Relaxed structures: Pnma HfSi(210) on F-43m BP(100)

2 cells of HfSi(210) on 10 of BP(100), with [001] along [02-1]; the film is strained by −0.5% and −3.0% in the plane and +0.9% along its normal. The learned potential PET-MAD placed the film on the substrate, for up to three pairs of terminations. DFT then relaxed up to 6 Å on each side of the interface, with the rest of the substrate held and the rest of the film rigid, and the same atoms of each slab alone.

The interface (100 B, 40 Hf, 100 P and 40 Si atoms), relaxed in r2SCAN+rVV10:
280
Lattice="-3.201 9.6031 0 -9.6031 -3.201 0 0 0 48" pbc="T T F"
B -6.408 -0.004 6.951
B -9.609 3.197 6.951
B -3.207 3.197 6.951
B -6.408 6.398 6.951
B -3.207 9.599 6.951
P -6.4 -1.749 7.229
P -9.604 -1.46 7.226
P -9.601 1.452 7.229
P -3.199 1.452 7.229
P -6.403 1.741 7.226
P -6.4 4.653 7.229
P -9.604 4.942 7.226
P -3.202 4.942 7.226
P -3.199 7.854 7.229
P -6.403 8.143 7.226
B -8.003 -1.602 8.422
B -4.799 -1.599 8.425
B -8 1.602 8.425
B -4.802 1.599 8.422
B -1.598 1.602 8.425
B -11.201 4.803 8.425
B -8.003 4.8 8.422
B -4.799 4.803 8.425
B -1.601 4.8 8.422
B -4.802 8.001 8.422
P -8.004 0 9.566
P -4.797 0 9.568
P -1.602 0 9.566
P -11.205 3.201 9.566
P -7.998 3.201 9.568
P -4.803 3.201 9.566
P -1.596 3.201 9.568
P -11.199 6.402 9.568
P -8.004 6.402 9.566
P -4.797 6.402 9.568
B -9.602 0.001 10.692
B -6.402 0 10.692
B -3.2 0.001 10.692
B 0 0 10.692
B -9.603 3.201 10.692
B -6.401 3.202 10.692
B -3.201 3.201 10.692
B -9.602 6.403 10.692
B -6.402 6.402 10.692
B -3.2 6.403 10.692
P -9.603 -1.6 11.823
P -6.402 -1.6 11.823
P -9.603 1.601 11.823
P -6.402 1.6 11.823
P -3.201 1.601 11.823
P -9.603 4.802 11.823
P -6.402 4.802 11.823
P -3.201 4.802 11.823
P -6.402 8.003 11.823
P -3.201 8.003 11.823
B -8.003 -1.6 12.955
B -4.802 -1.601 12.955
B -8.003 1.6 12.955
B -4.802 1.601 12.955
B -1.601 1.6 12.955
B -11.204 4.802 12.955
B -8.003 4.802 12.955
B -4.802 4.802 12.955
B -1.6 4.802 12.955
B -4.802 8.003 12.955
P -8.003 0 14.086
P -4.802 0 14.086
P -1.6 0 14.086
P -11.204 3.201 14.086
P -8.003 3.201 14.086
P -4.802 3.201 14.086
P -1.601 3.201 14.086
P -11.204 6.402 14.086
P -8.003 6.402 14.086
P -4.802 6.402 14.086
B -9.603 0 15.218
B -6.402 0 15.218
B -3.201 0 15.218
B 0 0 15.218
B -9.603 3.201 15.218
B -6.402 3.201 15.218
B -3.201 3.201 15.218
B -9.603 6.402 15.218
B -6.402 6.402 15.218
B -3.201 6.402 15.218
P -9.603 -1.6 16.35
P -6.402 -1.6 16.35
P -9.603 1.601 16.35
P -6.402 1.6 16.35
P -3.201 1.601 16.35
P -9.603 4.802 16.35
P -6.402 4.802 16.35
P -3.201 4.802 16.35
P -6.402 8.003 16.35
P -3.201 8.003 16.35
B -8.003 -1.6 17.482
B -4.802 -1.601 17.482
B -8.003 1.6 17.482
B -4.802 1.601 17.482
B -1.601 1.6 17.482
B -11.204 4.802 17.482
B -8.003 4.802 17.482
B -4.802 4.802 17.482
B -1.6 4.802 17.482
B -4.802 8.003 17.482
P -8.003 0 18.613
P -4.802 0 18.613
P -1.6 0 18.613
P -11.204 3.201 18.613
P -8.003 3.201 18.613
P -4.802 3.201 18.613
P -1.601 3.201 18.613
P -11.204 6.402 18.613
P -8.003 6.402 18.613
P -4.802 6.402 18.613
B -9.603 0 19.745
B -6.402 0 19.745
B -3.201 0 19.745
B 0 0 19.745
B -9.603 3.201 19.745
B -6.402 3.201 19.745
B -3.201 3.201 19.745
B -9.603 6.402 19.745
B -6.402 6.402 19.745
B -3.201 6.402 19.745
P -9.603 -1.6 20.877
P -6.402 -1.6 20.877
P -9.603 1.601 20.877
P -6.402 1.6 20.877
P -3.201 1.601 20.877
P -9.603 4.802 20.877
P -6.402 4.802 20.877
P -3.201 4.802 20.877
P -6.402 8.003 20.877
P -3.201 8.003 20.877
B -8.003 -1.6 22.009
B -4.802 -1.601 22.009
B -8.003 1.6 22.009
B -4.802 1.601 22.009
B -1.601 1.6 22.009
B -11.204 4.802 22.009
B -8.003 4.802 22.009
B -4.802 4.802 22.009
B -1.6 4.802 22.009
B -4.802 8.003 22.009
P -7.988 0.007 23.142
P -1.615 0.001 23.142
P -11.199 3.192 23.132
P -1.614 3.203 23.135
P -11.192 6.409 23.131
P -7.996 6.397 23.135
P -4.802 6.393 23.134
P -4.806 0.004 23.152
P -7.994 3.196 23.16
P -4.803 3.207 23.154
B -9.601 -3.196 24.232
B -9.605 0.012 24.222
B -3.196 6.373 24.249
B -6.389 0.003 24.312
B -3.224 0.014 24.303
B -9.609 3.196 24.276
B -6.385 3.196 24.316
B -3.21 3.208 24.295
B -9.584 6.411 24.273
B -6.399 6.388 24.268
P -9.598 -1.573 25.326
P -3.191 7.981 25.315
P -6.387 -1.614 25.446
P -9.609 1.574 25.384
P -9.614 4.814 25.395
P -6.408 4.81 25.447
P -3.207 4.804 25.445
P -6.422 7.98 25.392
P -6.354 1.596 25.479
P -3.202 1.631 25.461
B -4.776 8.014 26.405
B -8.048 -1.623 26.49
B -8.015 1.572 26.501
B -1.543 1.659 26.491
B -11.238 4.832 26.492
B -11.184 1.569 26.554
B -8.037 4.787 26.559
B -4.812 4.802 26.605
B -7.974 7.987 26.628
B -4.75 1.596 26.726
P -1.44 0.009 27.459
P -7.909 -0.031 27.584
P -11.138 3.228 27.609
P -8.085 3.15 27.63
P -11.537 6.407 27.627
P -4.87 6.49 27.618
P -4.459 -0.081 27.846
P -1.567 3.206 27.768
P -8.285 6.363 27.762
P -4.821 3.279 27.899
B -3.216 6.553 28.449
B -9.465 0.071 28.645
B -2.695 -0.09 28.821
B -6.59 3.086 28.755
B -9.983 6.417 28.813
Si -7.061 6.291 29.681
Si -5.667 1.502 29.848
Hf -9.012 4.294 29.845
Hf -3.095 2.453 29.924
Si -11.565 3.627 29.936
Si -10.015 -1.272 29.993
Hf -7.519 -0.405 30.084
Hf -4.666 7.216 30.143
Hf -4.214 -0.592 30.528
Hf -11.762 6.177 30.56
Si -9.255 7.08 30.644
Si -1.653 0.131 30.675
Hf -10.173 1.332 30.651
Hf -5.74 4.148 30.681
Si -3.21 4.955 30.697
Si -7.673 2.233 30.764
Si -3.039 1.188 32.392
Si -9.77 5.416 32.385
Si -8.181 0.631 32.475
Si -4.612 5.966 32.472
Hf -7.264 6.334 32.539
Hf -10.08 -1.236 32.642
Hf -5.681 1.565 32.603
Hf -11.67 3.543 32.609
Hf -6.782 -1.52 33.11
Hf -4.812 8.522 33.147
Hf -8.39 3.305 33.152
Hf -3.203 3.703 33.174
Si -4.251 -0.725 33.281
Si -10.289 1.413 33.315
Si -5.841 4.087 33.328
Si -11.892 6.22 33.285
Si -5.638 0.302 34.994
Si -1.167 2.985 35.003
Si -7.238 5.103 34.994
Si -2.767 7.786 35.003
Hf -8.268 0.689 35.157
Hf -3.074 1.096 35.154
Hf -9.869 5.49 35.157
Hf -4.674 5.897 35.154
Hf -9.406 -2.371 35.691
Hf -11.007 2.431 35.691
Hf -5.808 2.843 35.693
Hf -7.409 7.645 35.693
Si -3.31 3.742 35.846
Si -4.91 8.544 35.846
Si -6.843 -1.574 35.853
Si -8.444 3.227 35.853
Si -8.201 -0.541 37.517
Si -3.748 2.108 37.52
Si -9.801 4.261 37.517
Si -5.348 6.91 37.52
Hf -5.641 0.218 37.715
Hf -1.246 3.037 37.715
Hf -7.241 5.02 37.715
Hf -2.846 7.839 37.715
Hf -2.357 -0.015 38.261
Hf -8.358 1.994 38.264
Hf -3.957 4.787 38.261
Hf -9.959 6.795 38.264
Si -9.417 -2.403 38.379
Si -11.017 2.398 38.379
Si -5.837 2.867 38.382
Si -7.438 7.668 38.382
Hf -8.18 -0.603 40.161
Hf -3.769 2.167 40.165
Hf -9.781 4.199 40.161
Hf -5.369 6.969 40.165
Si -6.319 1.306 40.281
Si -1.135 1.759 40.278
Si -7.919 6.108 40.281
Si -2.735 6.561 40.278
Hf -4.897 -0.843 40.682
Hf -10.889 1.133 40.681
Hf -6.497 3.959 40.682
Hf -12.49 5.934 40.681
Si -2.38 -0.115 41.096
Si -8.437 2.057 41.099
Si -3.981 4.687 41.096
Si -10.037 6.859 41.099

The strained slab of Pnma HfSi(210) alone (40 Hf and 40 Si atoms), relaxed in r2SCAN+rVV10:
80
Lattice="-3.201 9.6031 0 -9.6031 -3.201 0 0 0 25.6" pbc="T T F"
Si -9.978 -1.118 7.12
Si -5.507 1.476 7.119
Si -11.578 3.683 7.12
Si -7.108 6.278 7.119
Hf -7.462 -0.404 7.537
Hf -3.066 2.415 7.538
Hf -9.062 4.398 7.537
Hf -4.667 7.217 7.538
Si -1.614 0.185 7.911
Si -7.638 2.251 7.911
Si -3.215 4.987 7.911
Si -9.238 7.053 7.91
Hf -4.159 -0.649 8.049
Hf -10.175 1.392 8.049
Hf -5.76 4.152 8.049
Hf -11.775 6.194 8.049
Si -8.141 0.683 9.823
Si -2.958 1.138 9.824
Si -9.741 5.484 9.823
Si -4.558 5.94 9.824
Hf -10.026 -1.238 9.961
Hf -5.619 1.545 9.959
Hf -11.627 3.564 9.961
Hf -7.219 6.346 9.959
Hf -6.753 -1.482 10.5
Hf -8.353 3.319 10.5
Hf -3.145 3.703 10.501
Hf -4.745 8.505 10.501
Si -4.19 -0.729 10.697
Si -10.247 1.439 10.694
Si -5.79 4.072 10.697
Si -11.848 6.241 10.694
Si -5.577 0.306 12.369
Si -1.105 2.989 12.378
Si -7.177 5.107 12.369
Si -2.706 7.79 12.378
Hf -8.207 0.693 12.532
Hf -3.012 1.1 12.529
Hf -9.807 5.494 12.532
Hf -4.613 5.901 12.529
Hf -9.345 -2.367 13.066
Hf -10.946 2.434 13.066
Hf -5.747 2.847 13.068
Hf -7.348 7.649 13.068
Si -6.782 -1.57 13.228
Si -8.382 3.231 13.228
Si -3.248 3.746 13.221
Si -4.849 8.548 13.221
Si -8.14 -0.537 14.891
Si -3.686 2.112 14.895
Si -9.74 4.265 14.891
Si -5.287 6.914 14.895
Hf -5.58 0.222 15.089
Hf -1.184 3.041 15.089
Hf -7.18 5.024 15.089
Hf -2.785 7.843 15.089
Hf -2.295 -0.011 15.635
Hf -8.297 1.998 15.639
Hf -3.896 4.791 15.635
Hf -9.898 6.799 15.639
Si -9.356 -2.399 15.754
Si -10.956 2.402 15.754
Si -5.776 2.871 15.757
Si -7.377 7.672 15.757
Hf -8.119 -0.599 17.536
Hf -3.707 2.171 17.54
Hf -9.72 4.203 17.536
Hf -5.308 6.973 17.54
Si -6.258 1.31 17.655
Si -1.073 1.763 17.652
Si -7.858 6.112 17.655
Si -2.674 6.565 17.652
Hf -4.835 -0.839 18.057
Hf -10.828 1.137 18.056
Hf -6.436 3.963 18.057
Hf -12.428 5.938 18.056
Si -2.319 -0.111 18.471
Si -8.376 2.061 18.473
Si -3.92 4.691 18.471
Si -9.976 6.863 18.473

The interface (100 B, 40 Hf, 100 P and 40 Si atoms), relaxed in r2SCAN+rVV10:
280
Lattice="-3.201 9.6031 0 -9.6031 -3.201 0 0 0 50.4" pbc="T T F"
P -6.401 -1.608 7.597
P -9.602 1.593 7.597
P -3.2 1.593 7.597
P -6.401 4.794 7.597
P -3.2 7.995 7.597
B -7.53 -1.601 9.067
B -5.274 -1.599 9.07
B -10.731 1.6 9.067
B -8.474 1.602 9.07
B -4.329 1.6 9.067
B -2.072 1.602 9.07
B -11.676 4.803 9.07
B -7.53 4.801 9.067
B -5.274 4.803 9.07
B -4.329 8.002 9.067
P -8.001 0 10.044
P -4.801 0 10.046
P -1.599 0 10.044
P -11.202 3.201 10.044
P -8.002 3.201 10.046
P -4.8 3.201 10.044
P -1.599 3.201 10.046
P -11.203 6.402 10.046
P -8.001 6.402 10.044
P -4.801 6.402 10.046
B -9.602 -3.157 11.2
B -9.602 -0.045 11.201
B -6.401 0.044 11.2
B -3.2 -0.045 11.201
B -9.602 3.245 11.2
B -6.401 3.156 11.201
B -3.2 3.245 11.2
B -9.602 6.357 11.201
B -6.401 6.446 11.2
B -3.2 6.357 11.201
P -6.401 -1.601 12.313
P -9.602 1.6 12.313
P -3.2 1.6 12.313
P -6.401 4.801 12.313
P -3.2 8.002 12.313
P -9.603 -1.602 12.351
P -6.402 1.6 12.351
P -9.603 4.8 12.351
P -3.201 4.8 12.351
P -6.402 8.001 12.351
B -8.003 -1.6 13.463
B -4.802 -1.601 13.463
B -8.003 1.6 13.463
B -4.802 1.601 13.463
B -1.601 1.6 13.463
B -11.204 4.802 13.463
B -8.003 4.802 13.463
B -4.802 4.802 13.463
B -1.6 4.802 13.463
B -4.802 8.003 13.463
P -8.003 0 14.595
P -4.802 0 14.595
P -1.6 0 14.595
P -11.204 3.201 14.595
P -8.003 3.201 14.595
P -4.802 3.201 14.595
P -1.601 3.201 14.595
P -11.204 6.402 14.595
P -8.003 6.402 14.595
P -4.802 6.402 14.595
B -9.603 0 15.727
B -6.402 0 15.727
B -3.201 0 15.727
B 0 0 15.727
B -9.603 3.201 15.727
B -6.402 3.201 15.727
B -3.201 3.201 15.727
B -9.603 6.402 15.727
B -6.402 6.402 15.727
B -3.201 6.402 15.727
P -9.603 -1.6 16.859
P -6.402 -1.6 16.859
P -9.603 1.601 16.859
P -6.402 1.6 16.859
P -3.201 1.601 16.859
P -9.603 4.802 16.859
P -6.402 4.802 16.859
P -3.201 4.802 16.859
P -6.402 8.003 16.859
P -3.201 8.003 16.859
B -8.003 -1.6 17.99
B -4.802 -1.601 17.99
B -8.003 1.6 17.99
B -4.802 1.601 17.99
B -1.601 1.6 17.99
B -11.204 4.802 17.99
B -8.003 4.802 17.99
B -4.802 4.802 17.99
B -1.6 4.802 17.99
B -4.802 8.003 17.99
P -8.003 0 19.122
P -4.802 0 19.122
P -1.6 0 19.122
P -11.204 3.201 19.122
P -8.003 3.201 19.122
P -4.802 3.201 19.122
P -1.601 3.201 19.122
P -11.204 6.402 19.122
P -8.003 6.402 19.122
P -4.802 6.402 19.122
B -9.603 0 20.254
B -6.402 0 20.254
B -3.201 0 20.254
B 0 0 20.254
B -9.603 3.201 20.254
B -6.402 3.201 20.254
B -3.201 3.201 20.254
B -9.603 6.402 20.254
B -6.402 6.402 20.254
B -3.201 6.402 20.254
P -9.603 -1.6 21.386
P -6.402 -1.6 21.386
P -9.603 1.601 21.386
P -6.402 1.6 21.386
P -3.201 1.601 21.386
P -9.603 4.802 21.386
P -6.402 4.802 21.386
P -3.201 4.802 21.386
P -6.402 8.003 21.386
P -3.201 8.003 21.386
B -8.003 -1.6 22.517
B -4.802 -1.601 22.517
B -8.003 1.6 22.517
B -4.802 1.601 22.517
B -1.601 1.6 22.517
B -11.204 4.802 22.517
B -8.003 4.802 22.517
B -4.802 4.802 22.517
B -1.6 4.802 22.517
B -4.802 8.003 22.517
P -8.003 0 23.649
P -4.802 0 23.649
P -1.6 0 23.649
P -11.204 3.201 23.649
P -8.003 3.201 23.649
P -4.802 3.201 23.649
P -1.601 3.201 23.649
P -11.204 6.402 23.649
P -8.003 6.402 23.649
P -4.802 6.402 23.649
B -9.609 -0.001 24.784
B -6.399 0 24.79
B -3.208 0.023 24.762
B -0.007 0.013 24.777
B -9.593 3.18 24.774
B -6.407 3.202 24.793
B -3.197 3.212 24.793
B -9.59 6.402 24.768
B -6.408 6.393 24.769
B -3.201 6.395 24.792
P -6.427 8.015 25.844
P -9.616 -1.586 25.93
P -6.401 -1.611 25.919
P -9.614 1.583 25.939
P -6.413 1.603 25.937
P -3.205 1.617 25.925
P -9.553 4.787 25.868
P -6.392 4.804 25.942
P -3.198 8.015 25.89
P -3.201 4.797 25.966
B -11.128 4.796 26.937
B -4.869 8.032 26.942
B -8.013 -1.639 27.046
B -4.771 -1.58 27.011
B -8.024 1.537 27.069
B -11.203 1.605 27.122
B -1.612 1.624 27.084
B -4.802 1.651 27.053
B -7.996 4.778 27.063
B -4.806 4.823 27.113
P -4.788 0.044 28.139
P -1.624 -0.036 28.133
P -11.16 6.321 28.129
P -8.024 3.12 28.208
P -11.188 3.296 28.159
P -7.951 6.428 28.18
P -4.817 6.515 28.151
P -8.002 -0.086 28.251
P -4.84 3.217 28.307
P -1.618 3.209 28.319
B -3.197 7.026 29.149
B -3.181 8.997 29.131
B -9.559 6.523 29.248
B -9.606 -0.397 29.317
B -6.341 -0.115 29.258
B -3.229 0.089 29.268
B -6.467 3.058 29.345
B -9.628 3.327 29.29
B -6.365 6.496 29.328
B -3.247 3.483 29.433
P -9.611 -2.152 30.126
P -9.05 4.945 30.173
P -3.29 5.234 30.183
P -6.618 8.116 30.315
P -6.763 1.443 30.381
Si -3.479 1.11 31.177
Si -5.337 5.91 31.328
Si -9.837 3.136 31.382
Si -8.052 -1.574 31.624
Hf -5.582 -0.82 31.639
Hf -7.124 3.998 31.658
Hf -1.149 2.068 32.028
Hf -2.815 6.868 31.966
Hf -3.832 3.788 32.298
Hf -8.317 1.002 32.35
Si -5.624 1.858 32.373
Hf -9.915 5.766 32.425
Si -10.93 1.379 32.527
Si -7.407 6.635 32.496
Hf -5.433 8.527 32.496
Si -12.524 6.186 32.563
Si -6.252 0.218 34.114
Si -7.848 4.994 34.149
Si -2.694 5.534 34.225
Si -1.09 0.745 34.282
Hf -3.731 1.085 34.272
Hf -9.75 3.159 34.311
Hf -5.335 5.908 34.271
Hf -8.15 -1.651 34.374
Hf -6.464 2.87 34.857
Hf -1.28 3.29 34.943
Hf -8.065 7.689 34.893
Si -3.922 3.631 35.035
Hf -2.862 8.079 34.951
Si -8.361 1.011 35.051
Si -9.948 5.808 35.088
Si -5.511 8.436 35.105
Si -8.835 -0.64 36.762
Si -3.703 -0.122 36.753
Si -10.435 4.162 36.762
Si -5.303 4.68 36.753
Hf -6.333 0.265 36.916
Hf -1.139 0.672 36.913
Hf -7.933 5.067 36.916
Hf -2.739 5.474 36.913
Hf -9.072 2.007 37.45
Hf -3.873 2.42 37.452
Hf -10.672 6.808 37.45
Hf -5.474 7.221 37.452
Si -6.508 2.804 37.612
Si -1.375 3.319 37.605
Si -8.109 7.605 37.612
Si -2.975 8.12 37.605
Si -6.266 -0.964 39.276
Si -1.812 1.685 39.279
Si -7.866 3.837 39.276
Si -3.413 6.486 39.279
Hf -8.914 -0.587 39.474
Hf -3.706 -0.205 39.474
Hf -10.514 4.214 39.474
Hf -5.306 4.596 39.474
Hf -6.423 1.57 40.023
Hf -2.022 4.363 40.02
Hf -8.024 6.372 40.023
Hf -3.623 9.165 40.02
Si -9.082 1.975 40.138
Si -3.902 2.443 40.141
Si -10.683 6.776 40.138
Si -5.503 7.245 40.141
Hf -6.245 -1.026 41.92
Hf -1.834 1.744 41.924
Hf -7.846 3.775 41.92
Hf -3.434 6.545 41.924
Si -8.803 -1.865 42.037
Si -4.384 0.883 42.039
Si -10.403 2.936 42.037
Si -5.984 5.684 42.039
Hf -8.954 0.709 42.44
Hf -4.562 3.535 42.441
Hf -10.555 5.511 42.44
Hf -6.162 8.337 42.441
Si -6.502 1.634 42.857
Si -2.046 4.263 42.855
Si -8.102 6.435 42.857
Si -3.647 9.065 42.855
